Relaxed crystal structures

Zr3RuIr2Sn3 (I-4m2), relaxed in r2SCAN:
{"group": "I-4m2", "cell": {"a": 4.493, "c": 19.092}, "sites": [["Ru", "2a", 0, 0, 0], ["Ir", "4e", 0, 0, 0.3334], ["Zr", "2c", 0, 0.5, 0.25], ["Zr", "4f", 0, 0.5, 0.5835], ["Sn", "2d", 0, 0.5, 0.75], ["Sn", "4f", 0, 0.5, 0.0824]]}

LuHf2Ir3Sn3 (I-4m2), relaxed in r2SCAN:
{"group": "I-4m2", "cell": {"a": 4.515, "c": 19.134}, "sites": [["Lu", "2a", 0, 0, 0], ["Hf", "4e", 0, 0, 0.3332], ["Ir", "2c", 0, 0.5, 0.25], ["Ir", "4f", 0, 0.5, 0.5886], ["Sn", "2b", 0, 0, 0.5], ["Sn", "4e", 0, 0, 0.1697]]}
